Relaxed structures from a DFT study of gaseous InOCl; name: chlorooxoindium

They can include metastable forms and fragments. An ion may have rearranged or come apart. Learned potentials proposed many of the starting structures.

The neutral form of InOCl (1 Cl, 1 In and 1 O atoms, singlet), relaxed in ωB97X-D3(BJ):
3
pbc="F F F"
In 0.135 -0.012 0.05
O 1.838 -0.168 0.675
Cl -1.973 0.18 -0.725

The cation of InOCl (1 Cl, 1 In and 1 O atoms, charge +1, doublet), relaxed in ωB97X-D3(BJ):
3
pbc="F F F"
In 0.08 -0.007 0.031
O 1.881 -0.171 0.712
Cl -1.96 0.179 -0.743

The anion of InOCl (1 Cl, 1 In and 1 O atoms, charge -1, doublet), relaxed in ωB97X-D3(BJ):
3
pbc="F F F"
In -0.061 -0.074 0.772
O 1.831 -0.126 0.295
Cl -1.77 0.2 -1.067
